Relaxed structures: Pnma Ni3B(001) on P63mc GaN(10-10)

1 cell of Ni3B(001) on 2 of GaN(10-10), with [100] along [0001]; the film is strained by +0.9% and −2.7% in the plane and +1.0% along its normal. The learned potential PET-MAD placed the film on the substrate, for up to three pairs of terminations. DFT then relaxed up to 6 Å on each side of the interface, with the rest of the substrate held and the rest of the film rigid, and the same atoms of each slab alone.

The interface (12 B, 28 Ga, 28 N and 36 Ni atoms), relaxed in r2SCAN+rVV10:
104
Lattice="0 5.1828 0 -6.3647 0 0 0 0 44.8" pbc="T T F"
N -3.182 3.224 6.816
N 0.001 3.224 6.816
Ga -3.184 5.015 7.08
Ga -0.001 5.015 7.08
Ga -4.772 2.605 7.621
Ga -1.59 2.605 7.621
N -4.774 0.658 7.695
N -1.592 0.658 7.695
N -4.773 3.223 9.541
N -1.59 3.223 9.541
Ga -4.774 5.163 9.595
Ga -1.592 5.163 9.595
Ga -6.364 2.606 10.449
Ga -3.181 2.606 10.449
N -3.184 0.646 10.459
N -0.002 0.646 10.459
Ga -3.182 0 12.297
Ga 0 0 12.297
N -3.182 3.23 12.297
N 0 3.23 12.297
N -4.774 0.639 13.216
N -1.591 0.639 13.216
Ga -4.774 2.591 13.216
Ga -1.591 2.591 13.216
Ga -4.774 0 15.053
Ga -1.591 0 15.053
N -4.774 3.23 15.053
N -1.591 3.23 15.053
N -3.182 0.639 15.972
N 0 0.639 15.972
Ga -3.182 2.591 15.972
Ga 0 2.591 15.972
Ga -3.182 0 17.809
Ga 0 0 17.809
N -3.182 3.23 17.809
N 0 3.23 17.809
N -4.774 0.639 18.728
N -1.591 0.639 18.728
Ga -4.774 2.591 18.728
Ga -1.591 2.591 18.728
Ga -4.77 0.003 20.553
N -4.767 3.239 20.553
N -1.581 3.231 20.573
Ga -1.589 5.181 20.556
N -6.364 0.65 21.466
N -3.18 0.651 21.47
Ga -6.341 2.601 21.492
Ga -3.187 2.602 21.483
Ga -6.346 0.005 23.278
Ga -3.196 0.012 23.286
N -6.316 3.251 23.322
N -3.175 3.256 23.302
N -1.591 0.602 24.221
N -4.777 0.783 24.159
Ga -1.564 2.632 24.267
Ga -4.729 2.795 24.444
B -1.54 5.134 25.508
B -4.858 0.591 25.596
Ni -1.71 3.232 26.421
Ni -3.738 4.326 26.366
Ni -6.101 4.44 26.4
Ni -6.125 1.762 26.935
Ni -3.698 1.764 26.926
Ni -1.749 0.25 27.376
B -4.9 3.257 27.644
B -1.708 2.076 28.051
Ni -4.876 5.182 28.39
Ni -2.939 3.565 28.563
Ni -0.47 3.569 28.565
Ni -2.927 1.079 29.333
Ni -0.486 1.06 29.317
Ni -4.89 2.586 29.537
B -1.708 4.698 29.773
B -4.889 0.739 30.263
Ni -1.703 2.857 30.619
Ni -6.098 4.394 30.718
Ni -3.678 4.392 30.711
Ni -6.093 1.768 31.552
Ni -3.681 1.766 31.555
Ni -1.711 0.256 31.663
B -4.887 3.317 31.97
B -1.704 2.087 32.474
Ni -4.881 5.148 32.784
Ni -2.91 3.64 32.892
Ni -0.499 3.637 32.894
Ni -2.911 1.048 33.737
Ni -0.495 1.045 33.732
Ni -4.886 2.566 33.842
B -1.705 4.677 34.14
B -4.888 0.735 34.646
Ni -1.705 2.849 34.957
Ni -6.095 4.358 35.081
Ni -3.681 4.359 35.081
Ni -6.102 1.797 35.9
Ni -3.674 1.799 35.901
Ni -1.705 0.259 35.981
B -4.889 3.356 36.382
B -1.707 2.115 36.869
Ni -4.888 5.18 37.118
Ni -2.921 3.688 37.303
Ni -0.489 3.685 37.304
Ni -2.88 0.962 37.989
Ni -0.53 0.965 37.99
Ni -4.886 2.307 38.001

The strained slab of Pnma Ni3B(001) alone (12 B and 36 Ni atoms), relaxed in r2SCAN+rVV10:
48
Lattice="0 5.1828 0 -6.3647 0 0 0 0 25.6" pbc="T T F"
B -1.692 4.475 6.671
Ni -1.691 2.659 7.004
B -4.874 0.567 7.127
Ni -6.164 4.357 7.203
Ni -3.584 4.357 7.202
Ni -6.09 1.786 7.929
Ni -3.657 1.786 7.929
Ni -1.691 0.252 8.297
B -4.873 3.284 8.448
B -1.69 2.126 8.922
Ni -4.873 5.162 9.208
Ni -2.915 3.601 9.423
Ni -0.466 3.601 9.424
Ni -2.915 1.097 10.216
Ni -0.467 1.097 10.216
Ni -4.873 2.619 10.374
B -1.691 4.728 10.622
B -4.873 0.768 11.114
Ni -1.691 2.885 11.474
Ni -6.082 4.419 11.578
Ni -3.667 4.416 11.574
Ni -6.078 1.801 12.413
Ni -3.667 1.799 12.415
Ni -1.697 0.289 12.523
B -4.872 3.35 12.831
B -1.689 2.12 13.335
Ni -4.867 5.181 13.645
Ni -2.895 3.673 13.753
Ni -0.485 3.67 13.754
Ni -2.896 1.081 14.598
Ni -0.481 1.078 14.593
Ni -4.872 2.599 14.703
B -1.69 4.71 15.001
B -4.873 0.767 15.507
Ni -1.691 2.882 15.818
Ni -6.08 4.391 15.941
Ni -3.666 4.392 15.942
Ni -1.69 0.292 16.841
Ni -6.088 1.83 16.761
Ni -3.659 1.832 16.762
B -4.874 3.389 17.243
B -1.692 2.148 17.73
Ni -4.873 0.03 17.979
Ni -2.907 3.721 18.164
Ni -0.474 3.718 18.165
Ni -2.866 0.995 18.85
Ni -0.516 0.998 18.85
Ni -4.872 2.34 18.861

The interface (12 B, 28 Ga, 28 N and 36 Ni atoms), relaxed in r2SCAN+rVV10:
104
Lattice="0 5.1828 0 -6.3647 0 0 0 0 44.8" pbc="T T F"
N -3.182 3.224 6.929
N 0.001 3.224 6.929
Ga -3.184 5.015 7.193
Ga -0.001 5.015 7.193
Ga -4.772 2.605 7.734
Ga -1.59 2.605 7.734
N -4.774 0.658 7.807
N -1.592 0.658 7.807
N -4.773 3.223 9.654
N -1.59 3.223 9.654
Ga -4.774 5.163 9.708
Ga -1.592 5.163 9.708
N -3.184 0.646 10.572
N -0.002 0.646 10.572
Ga -6.364 2.606 10.562
Ga -3.181 2.606 10.562
Ga -3.182 0 12.41
Ga 0 0 12.41
N -3.182 3.23 12.41
N 0 3.23 12.41
N -4.774 0.639 13.329
N -1.591 0.639 13.329
Ga -4.774 2.591 13.329
Ga -1.591 2.591 13.329
Ga -4.774 0 15.166
Ga -1.591 0 15.166
N -4.774 3.23 15.166
N -1.591 3.23 15.166
N -3.182 0.639 16.085
N 0 0.639 16.085
Ga -3.182 2.591 16.085
Ga 0 2.591 16.085
Ga -3.182 0 17.922
Ga 0 0 17.922
N -3.182 3.23 17.922
N 0 3.23 17.922
N -4.774 0.639 18.841
N -1.591 0.639 18.841
Ga -4.774 2.591 18.841
Ga -1.591 2.591 18.841
N -4.772 3.225 20.677
N -1.598 3.226 20.675
Ga -4.779 5.176 20.673
Ga -1.595 5.175 20.668
N -3.184 0.633 21.574
N -0.01 0.633 21.585
Ga -3.183 2.579 21.597
Ga -0.004 2.58 21.577
Ga -0.018 0.003 23.43
N -3.179 3.231 23.439
N -0.004 3.231 23.396
Ga -3.19 5.16 23.401
N -4.762 0.657 24.266
N -1.641 0.658 24.328
Ga -4.779 2.607 24.379
Ga -1.577 2.628 24.394
Ni -3.075 1.285 26.026
Ni -5.052 5.171 26.039
B -6.256 3.69 26.108
Ni -1.155 5.11 26.054
Ni -5.024 2.462 26.821
Ni -1.157 2.483 26.832
Ni -3.106 4.065 27.114
B -6.288 0.969 27.365
B -3.098 2.198 27.775
Ni -6.274 4.296 28.084
Ni -4.311 0.656 28.276
Ni -1.884 0.657 28.278
Ni -4.314 3.208 29.095
Ni -1.883 3.212 29.094
Ni -6.281 1.689 29.233
B -3.098 4.754 29.506
B -6.281 3.529 30.005
Ni -3.098 1.413 30.336
Ni -5.077 5.074 30.439
Ni -1.122 5.071 30.444
Ni -5.075 2.495 31.284
Ni -1.121 2.492 31.281
Ni -3.104 4.005 31.391
B -6.28 0.944 31.699
B -3.097 2.173 32.203
Ni -6.274 4.296 32.513
Ni -4.303 0.62 32.621
Ni -1.892 0.623 32.623
Ni -4.305 3.234 33.464
Ni -1.887 3.236 33.459
Ni -6.28 1.711 33.554
B -3.097 4.775 33.903
B -6.28 3.545 34.389
Ni -3.099 1.436 34.647
Ni -5.068 5.103 34.818
Ni -1.128 5.102 34.818
Ni -5.067 2.44 35.613
Ni -1.132 2.441 35.611
Ni -3.099 4.019 35.767
B -6.281 0.89 36.128
B -3.099 2.133 36.533
Ni -6.279 4.223 36.809
Ni -4.33 0.638 37.114
Ni -1.866 0.639 37.112
Ni -6.281 1.907 37.762
Ni -4.31 3.182 37.757
Ni -1.887 3.182 37.754
B -3.099 4.621 37.91

The strained slab of Pnma Ni3B(001) alone (12 B and 36 Ni atoms), relaxed in r2SCAN+rVV10:
48
Lattice="0 5.1828 0 -6.3647 0 0 0 0 25.6" pbc="T T F"
B -6.292 3.659 6.837
Ni -3.11 1.207 6.989
Ni -5.067 5.083 6.987
Ni -1.152 5.084 6.987
Ni -5.064 2.47 7.649
Ni -1.155 2.47 7.649
Ni -3.109 4.069 7.942
B -6.292 0.956 8.172
B -3.109 2.218 8.616
Ni -6.293 4.264 8.994
Ni -4.318 0.657 9.133
Ni -1.901 0.657 9.134
Ni -4.32 3.182 9.935
Ni -1.899 3.182 9.936
Ni -6.292 1.667 10.073
B -3.109 4.738 10.353
B -6.292 3.504 10.857
Ni -3.11 1.393 11.198
Ni -1.134 5.048 11.289
Ni -5.087 5.051 11.285
Ni -5.085 2.475 12.132
Ni -1.132 2.472 12.13
Ni -3.115 3.985 12.239
B -6.29 0.923 12.547
B -3.108 2.153 13.051
Ni -6.285 4.276 13.361
Ni -4.314 0.6 13.469
Ni -1.903 0.603 13.471
Ni -4.316 3.213 14.312
Ni -1.898 3.216 14.307
Ni -6.291 1.691 14.402
B -3.108 4.755 14.751
B -6.291 3.525 15.237
Ni -3.109 1.416 15.496
Ni -5.079 5.083 15.666
Ni -1.139 5.082 15.666
Ni -5.078 2.42 16.462
Ni -1.142 2.421 16.459
Ni -3.11 3.999 16.615
B -6.292 0.87 16.976
B -3.11 2.113 17.381
Ni -6.29 4.203 17.657
Ni -4.34 0.618 17.962
Ni -1.877 0.619 17.96
Ni -6.292 1.887 18.61
Ni -4.32 3.162 18.605
Ni -1.897 3.162 18.602
B -3.11 4.601 18.758

The interface (12 B, 28 Ga, 28 N and 36 Ni atoms), relaxed in r2SCAN+rVV10:
104
Lattice="0 5.1828 0 -6.3647 0 0 0 0 44.8" pbc="T T F"
N -3.182 3.224 6.915
N 0.001 3.224 6.915
Ga -3.184 5.015 7.179
Ga -0.001 5.015 7.179
Ga -4.772 2.605 7.719
Ga -1.59 2.605 7.719
N -4.774 0.658 7.793
N -1.592 0.658 7.793
N -4.773 3.223 9.64
N -1.59 3.223 9.64
Ga -4.774 5.163 9.694
Ga -1.592 5.163 9.694
Ga -6.364 2.606 10.547
Ga -3.181 2.606 10.547
N -3.184 0.646 10.557
N -0.002 0.646 10.557
Ga -3.182 0 12.396
Ga 0 0 12.396
N -3.182 3.23 12.396
N 0 3.23 12.396
N -4.774 0.639 13.315
N -1.591 0.639 13.315
Ga -4.774 2.591 13.315
Ga -1.591 2.591 13.315
Ga -4.774 0 15.152
Ga -1.591 0 15.152
N -4.774 3.23 15.152
N -1.591 3.23 15.152
N -3.182 0.639 16.071
N 0 0.639 16.071
Ga -3.182 2.591 16.071
Ga 0 2.591 16.071
Ga -3.182 0 17.908
Ga 0 0 17.908
N -3.182 3.23 17.908
N 0 3.23 17.908
N -4.774 0.639 18.827
N -1.591 0.639 18.827
Ga -4.774 2.591 18.827
Ga -1.591 2.591 18.827
N -4.772 3.232 20.66
N -1.592 3.233 20.66
Ga -4.779 5.181 20.657
Ga -1.585 5.181 20.657
N -3.182 0.649 21.543
N 0 0.642 21.593
Ga -6.364 2.593 21.573
Ga -3.182 2.595 21.581
Ga -6.363 0.032 23.444
Ga -3.181 0.001 23.357
N -6.363 3.248 23.386
N -3.181 3.253 23.414
N -4.717 0.706 24.315
N -1.646 0.707 24.317
Ga -4.777 2.669 24.408
Ga -1.583 2.67 24.408
Ni -5.118 4.794 25.849
Ni -1.229 4.793 25.847
Ni -3.172 1.056 25.921
B -6.355 3.281 26.358
B -3.174 4.431 26.794
Ni -6.356 1.408 27.032
Ni -4.415 2.866 26.999
Ni -1.931 2.867 26.999
Ni -4.376 0.419 27.976
Ni -1.97 0.418 27.976
Ni -6.355 4.066 28.124
B -3.173 1.943 28.374
B -6.355 0.738 28.923
Ni -3.173 3.784 29.108
Ni -5.139 2.274 29.302
Ni -1.207 2.275 29.299
Ni -5.14 4.848 30.143
Ni -1.206 4.847 30.142
Ni -3.172 1.194 30.259
B -6.355 3.307 30.552
B -3.172 4.529 31.056
Ni -6.36 1.469 31.364
Ni -4.377 2.979 31.474
Ni -1.966 2.977 31.471
Ni -4.378 0.389 32.317
Ni -1.966 0.387 32.32
Ni -6.361 4.059 32.427
B -3.171 1.938 32.735
B -6.355 0.709 33.246
Ni -5.145 2.266 33.635
Ni -1.202 2.265 33.636
Ni -3.173 3.768 33.556
Ni -5.142 4.843 34.492
Ni -1.205 4.844 34.496
Ni -3.175 1.16 34.607
B -6.356 3.308 34.906
B -3.173 4.521 35.458
Ni -6.355 1.45 35.637
Ni -4.391 2.962 35.805
Ni -1.957 2.96 35.806
Ni -4.402 0.393 36.723
Ni -1.946 0.396 36.722
Ni -6.358 4.1 36.807
B -3.174 1.891 37.216
B -6.356 0.765 37.498
Ni -3.172 3.747 37.71
Ni -5.158 2.294 37.908
Ni -1.185 2.295 37.91

The strained slab of Pnma Ni3B(001) alone (12 B and 36 Ni atoms), relaxed in r2SCAN+rVV10:
48
Lattice="0 5.1828 0 -6.3647 0 0 0 0 25.6" pbc="T T F"
Ni -5.163 4.891 6.774
Ni -1.175 4.892 6.774
Ni -3.168 1.171 6.973
B -6.352 3.354 7.186
B -3.17 4.485 7.456
Ni -6.352 1.511 7.884
Ni -4.401 3.001 7.965
Ni -1.938 3.003 7.965
Ni -4.388 0.389 8.88
Ni -1.951 0.388 8.881
Ni -6.351 4.052 9.042
B -3.169 1.942 9.221
B -6.352 0.729 9.788
Ni -3.17 3.768 10.073
Ni -5.139 2.261 10.2
Ni -1.2 2.262 10.198
Ni -3.169 1.204 11.139
Ni -5.14 4.865 11.054
Ni -1.2 4.863 11.053
B -6.351 3.317 11.446
B -3.169 4.544 11.96
Ni -6.357 1.484 12.268
Ni -4.374 2.995 12.378
Ni -1.964 2.992 12.375
Ni -4.375 0.404 13.221
Ni -1.964 0.402 13.224
Ni -6.358 4.074 13.331
B -3.169 1.953 13.639
B -6.353 0.724 14.15
Ni -5.142 2.281 14.539
Ni -1.199 2.28 14.54
Ni -3.17 3.783 14.46
Ni -5.14 4.858 15.396
Ni -1.202 4.859 15.401
Ni -3.172 1.175 15.511
B -6.353 3.323 15.81
B -3.17 4.536 16.362
Ni -6.352 1.465 16.541
Ni -4.388 2.977 16.709
Ni -1.954 2.975 16.71
Ni -4.399 0.408 17.627
Ni -1.943 0.411 17.626
Ni -6.355 4.115 17.711
B -3.171 1.906 18.12
B -6.353 0.781 18.402
Ni -3.17 3.763 18.614
Ni -5.155 2.309 18.812
Ni -1.182 2.31 18.814
